Relaxed structures from a DFT study of CHCHCHCHCHO adsorbed on Co(0001)

They can include metastable forms and reference structures, such as a clean host or a free molecule. Learned potentials proposed many of the starting structures, and made any amorphous part.

A slab (C5Co64H5O, net moment 102.7 μB), relaxed in rev-vdW-DF2 with the first 32 atoms held:
75
Lattice="9.913 0 0 -4.9565 8.5849 0 0 0 22.5" pbc="T T F"
Co 0 1.431 6
Co 2.478 1.431 6
Co 4.957 1.431 6
Co 7.435 1.431 6
Co -1.239 3.577 6
Co 1.239 3.577 6
Co 3.717 3.577 6
Co 6.196 3.577 6
Co -2.478 5.723 6
Co 0 5.723 6
Co 2.478 5.723 6
Co 4.957 5.723 6
Co -3.717 7.87 6
Co -1.239 7.87 6
Co 1.239 7.87 6
Co 3.717 7.87 6
Co 1.239 0.715 8.001
Co 3.717 0.715 8.001
Co 6.196 0.715 8.001
Co 8.674 0.715 8.001
Co 0 2.862 8.001
Co 2.478 2.862 8.001
Co 4.957 2.862 8.001
Co 7.435 2.862 8.001
Co -1.239 5.008 8.001
Co 1.239 5.008 8.001
Co 3.717 5.008 8.001
Co 6.196 5.008 8.001
Co -2.478 7.154 8.001
Co 0 7.154 8.001
Co 2.478 7.154 8.001
Co 4.957 7.154 8.001
Co 0.001 1.429 10.031
Co 2.483 1.433 10.028
Co 4.957 1.436 10.03
Co 7.442 1.442 10.047
Co -1.245 3.566 10.04
Co 1.246 3.58 10.029
Co 3.73 3.58 10.033
Co -2.484 5.715 10.037
Co 0.006 5.721 10.027
Co 2.487 5.734 10.04
Co 4.972 5.728 10.048
Co -3.72 7.864 10.03
Co -1.235 7.869 10.029
Co 1.247 7.869 10.024
Co 3.718 7.861 10.05
Co 6.218 3.578 10.062
Co 6.166 0.688 11.939
Co -1.221 5.012 11.948
Co 1.271 0.725 11.955
Co 3.709 0.704 11.967
Co 8.697 0.723 11.984
Co 4.937 2.835 11.989
Co 0.021 2.861 11.955
Co 2.472 2.861 11.964
Co 1.238 5.013 11.967
Co 3.683 4.996 11.964
Co 6.197 5.005 12.042
Co 0 7.147 11.971
Co -2.459 7.157 11.95
Co 4.983 7.18 12.049
Co 7.458 2.829 12.072
Co 2.426 7.158 12.051
C 3.591 7.839 13.443
H 5.081 2.973 13.821
C 6.088 3.549 13.776
H 3.829 5.071 13.795
C 4.793 5.68 13.765
H 8.401 0.27 13.912
O 7.175 2.841 13.988
C 6.002 4.956 14.071
C 4.62 7.083 14.07
H -3.099 5.426 14.634
H 5.301 7.553 14.791

A slab (C5Co64H5O, net moment 103.4 μB), relaxed in rev-vdW-DF2 with the first 32 atoms held:
75
Lattice="9.913 0 0 -4.9565 8.5849 0 0 0 22.5" pbc="T T F"
Co 0 1.431 6
Co 2.478 1.431 6
Co 4.957 1.431 6
Co 7.435 1.431 6
Co -1.239 3.577 6
Co 1.239 3.577 6
Co 3.717 3.577 6
Co 6.196 3.577 6
Co -2.478 5.723 6
Co 0 5.723 6
Co 2.478 5.723 6
Co 4.957 5.723 6
Co -3.717 7.87 6
Co -1.239 7.87 6
Co 1.239 7.87 6
Co 3.717 7.87 6
Co 1.239 0.715 8.001
Co 3.717 0.715 8.001
Co 6.196 0.715 8.001
Co 8.674 0.715 8.001
Co 0 2.862 8.001
Co 2.478 2.862 8.001
Co 4.957 2.862 8.001
Co 7.435 2.862 8.001
Co -1.239 5.008 8.001
Co 1.239 5.008 8.001
Co 3.717 5.008 8.001
Co 6.196 5.008 8.001
Co -2.478 7.154 8.001
Co 0 7.154 8.001
Co 2.478 7.154 8.001
Co 4.957 7.154 8.001
Co -0.005 1.424 10.046
Co 2.479 1.434 10.022
Co 4.957 1.438 10.031
Co 7.449 1.424 10.039
Co -1.231 3.569 10.034
Co 1.25 3.576 10.043
Co 3.713 3.585 10.043
Co 6.197 3.572 10.025
Co -2.479 5.719 10.027
Co 0.008 5.719 10.027
Co 4.954 5.729 10.038
Co -3.727 7.858 10.038
Co -1.241 7.874 10.02
Co 1.247 7.87 10.031
Co 2.469 5.735 10.062
Co 3.708 7.857 10.082
Co 1.289 0.705 11.934
Co -0.038 7.162 11.94
Co 3.73 0.722 11.967
Co 6.176 0.741 11.952
Co 8.694 0.706 12.033
Co 2.522 2.818 12.039
Co -0.016 2.858 11.996
Co 4.961 2.873 11.971
Co 7.439 2.857 11.962
Co -1.264 5.012 11.957
Co 1.191 5 12.04
Co 3.74 5.018 11.98
Co 6.207 4.993 11.962
Co -2.455 7.143 11.959
Co 5.017 7.138 12.04
Co 2.39 7.178 12.072
C 1.373 3.478 13.431
O 4.533 8.133 13.703
C 2.562 5.677 13.766
H 0.573 2.831 13.901
H 3.608 5.253 13.858
C 1.472 4.75 14.052
C 2.36 7.058 14.146
C 3.253 8.153 14.068
H 7.877 0.495 14.562
H 1.4 7.298 14.615
H 0.711 5.07 14.776

A slab (C5Co64H5O, net moment 102.1 μB), relaxed in rev-vdW-DF2 with the first 32 atoms held:
75
Lattice="9.913 0 0 -4.9565 8.5849 0 0 0 22.5" pbc="T T F"
Co 0 1.431 6
Co 2.478 1.431 6
Co 4.957 1.431 6
Co 7.435 1.431 6
Co -1.239 3.577 6
Co 1.239 3.577 6
Co 3.717 3.577 6
Co 6.196 3.577 6
Co -2.478 5.723 6
Co 0 5.723 6
Co 2.478 5.723 6
Co 4.957 5.723 6
Co -3.717 7.87 6
Co -1.239 7.87 6
Co 1.239 7.87 6
Co 3.717 7.87 6
Co 1.239 0.715 8.001
Co 3.717 0.715 8.001
Co 6.196 0.715 8.001
Co 8.674 0.715 8.001
Co 0 2.862 8.001
Co 2.478 2.862 8.001
Co 4.957 2.862 8.001
Co 7.435 2.862 8.001
Co -1.239 5.008 8.001
Co 1.239 5.008 8.001
Co 3.717 5.008 8.001
Co 6.196 5.008 8.001
Co -2.478 7.154 8.001
Co 0 7.154 8.001
Co 2.478 7.154 8.001
Co 4.957 7.154 8.001
Co 0 1.423 10.021
Co 2.479 1.424 10.027
Co 4.965 1.442 10.029
Co 7.438 1.429 10.011
Co 1.242 3.572 10.029
Co -2.463 5.721 10.045
Co -0.003 5.707 10.041
Co 2.49 5.709 10.032
Co 4.965 5.712 10.041
Co -3.724 7.859 10.032
Co -1.227 7.869 10.02
Co 1.24 7.857 10.028
Co 3.721 7.856 10.036
Co -1.249 3.576 10.054
Co 3.735 3.569 10.058
Co 6.19 3.588 10.063
Co 8.683 0.702 11.947
Co -2.454 7.226 11.941
Co 1.232 0.721 11.964
Co 3.713 0.717 11.952
Co 6.199 0.684 11.952
Co 0.006 2.844 11.954
Co 2.454 2.845 11.965
Co 7.423 2.803 11.999
Co 1.236 4.995 11.965
Co 3.681 4.979 12.04
Co -0.002 7.146 11.966
Co 2.453 7.147 11.957
Co 4.94 7.177 12.016
Co 4.939 2.815 12.06
Co -1.234 5.003 12.067
Co 6.27 5.095 12.085
C 4.939 5.693 13.355
O -2.398 4.758 13.682
C 7.426 3.424 13.916
H 4.917 6.695 13.889
C 6.157 2.732 13.966
C 4.317 4.61 14.041
C 4.8 3.237 14.061
H 6.263 1.711 14.355
H -1.659 2.995 14.5
H 4.125 2.544 14.576
H 3.523 4.833 14.767

A slab (C5Co64H5O, net moment 102.7 μB), relaxed in rev-vdW-DF2 with the first 32 atoms held:
75
Lattice="9.913 0 0 -4.9565 8.5849 0 0 0 22.5" pbc="T T F"
Co 0 1.431 6
Co 2.478 1.431 6
Co 4.957 1.431 6
Co 7.435 1.431 6
Co -1.239 3.577 6
Co 1.239 3.577 6
Co 3.717 3.577 6
Co 6.196 3.577 6
Co -2.478 5.723 6
Co 0 5.723 6
Co 2.478 5.723 6
Co 4.957 5.723 6
Co -3.717 7.87 6
Co -1.239 7.87 6
Co 1.239 7.87 6
Co 3.717 7.87 6
Co 1.239 0.715 8.001
Co 3.717 0.715 8.001
Co 6.196 0.715 8.001
Co 8.674 0.715 8.001
Co 0 2.862 8.001
Co 2.478 2.862 8.001
Co 4.957 2.862 8.001
Co 7.435 2.862 8.001
Co -1.239 5.008 8.001
Co 1.239 5.008 8.001
Co 3.717 5.008 8.001
Co 6.196 5.008 8.001
Co -2.478 7.154 8.001
Co 0 7.154 8.001
Co 2.478 7.154 8.001
Co 4.957 7.154 8.001
Co 0.005 1.421 10.049
Co 2.476 1.428 10.024
Co 4.958 1.429 10.03
Co 7.444 1.425 10.028
Co -1.234 3.576 10.03
Co 1.238 3.588 10.047
Co 3.723 3.58 10.031
Co 6.197 3.578 10.03
Co -2.477 5.726 10.03
Co 0.014 5.713 10.041
Co 4.951 5.723 10.032
Co -3.719 7.877 10.041
Co -1.238 7.866 10.028
Co 1.253 7.86 10.037
Co 3.707 7.875 10.049
Co 2.462 5.723 10.064
Co 6.18 0.72 11.948
Co 2.512 2.83 11.94
Co -0.013 7.161 11.948
Co 3.72 0.706 11.972
Co 8.648 0.743 12.05
Co 4.968 2.849 11.97
Co -0.019 2.866 11.982
Co 7.407 2.872 11.957
Co -1.254 5.008 11.956
Co 3.741 4.978 11.99
Co 6.207 5.006 11.966
Co 2.481 7.15 12.045
Co 4.994 7.14 11.963
Co -2.471 7.156 11.97
Co 1.295 0.716 12.053
Co 1.219 4.973 12.072
C 0.126 1.393 13.443
H 3.598 5.113 13.826
C 2.587 5.684 13.783
H 4.841 7.213 13.792
C 3.875 7.819 13.763
H 0.273 2.407 13.914
O 1.504 4.973 13.995
C 9.005 0.64 14.068
C 2.669 7.093 14.073
H 1.854 7.563 14.631
H 8.325 1.109 14.79

A slab (C5Co64H5O, net moment 102.3 μB), relaxed in rev-vdW-DF2 with the first 32 atoms held:
75
Lattice="9.913 0 0 -4.9565 8.5849 0 0 0 22.5" pbc="T T F"
Co 0 1.431 6
Co 2.478 1.431 6
Co 4.957 1.431 6
Co 7.435 1.431 6
Co -1.239 3.577 6
Co 1.239 3.577 6
Co 3.717 3.577 6
Co 6.196 3.577 6
Co -2.478 5.723 6
Co 0 5.723 6
Co 2.478 5.723 6
Co 4.957 5.723 6
Co -3.717 7.87 6
Co -1.239 7.87 6
Co 1.239 7.87 6
Co 3.717 7.87 6
Co 1.239 0.715 8.001
Co 3.717 0.715 8.001
Co 6.196 0.715 8.001
Co 8.674 0.715 8.001
Co 0 2.862 8.001
Co 2.478 2.862 8.001
Co 4.957 2.862 8.001
Co 7.435 2.862 8.001
Co -1.239 5.008 8.001
Co 1.239 5.008 8.001
Co 3.717 5.008 8.001
Co 6.196 5.008 8.001
Co -2.478 7.154 8.001
Co 0 7.154 8.001
Co 2.478 7.154 8.001
Co 4.957 7.154 8.001
Co 0 1.428 10.021
Co 2.486 1.433 10.026
Co 4.965 1.423 10.021
Co 7.441 1.428 10.016
Co 1.245 3.576 10.035
Co 3.721 3.586 10.04
Co 6.21 3.573 10.037
Co -2.47 5.722 10.043
Co 0.008 5.705 10.047
Co -3.715 7.87 10.027
Co -1.234 7.865 10.025
Co 1.244 7.86 10.027
Co 3.721 7.866 10.03
Co -1.246 3.572 10.059
Co 2.485 5.705 10.059
Co 4.949 5.715 10.052
Co 4.966 2.819 11.938
Co 1.24 0.72 11.958
Co 3.725 0.709 11.96
Co 6.206 0.725 11.964
Co 8.665 0.733 11.96
Co 0 2.836 11.965
Co 2.499 2.834 11.979
Co 1.241 5.023 12.037
Co 6.203 5.022 11.981
Co -1.249 5.056 12.046
Co -2.477 7.196 11.96
Co 0.005 7.187 11.956
Co 2.478 7.187 11.958
Co 4.963 7.182 11.962
Co 7.401 2.85 12.059
Co 3.755 5.022 12.067
C 7.428 4.181 13.464
C -0.006 4.131 13.746
H 0.029 2.989 13.785
H 2.469 3.004 13.802
C 2.49 4.166 13.759
H 6.488 4.575 13.943
O 3.652 4.736 13.987
C -1.304 4.69 14.07
C 1.231 4.805 14.058
H 1.239 5.737 14.631
H -1.355 5.51 14.799
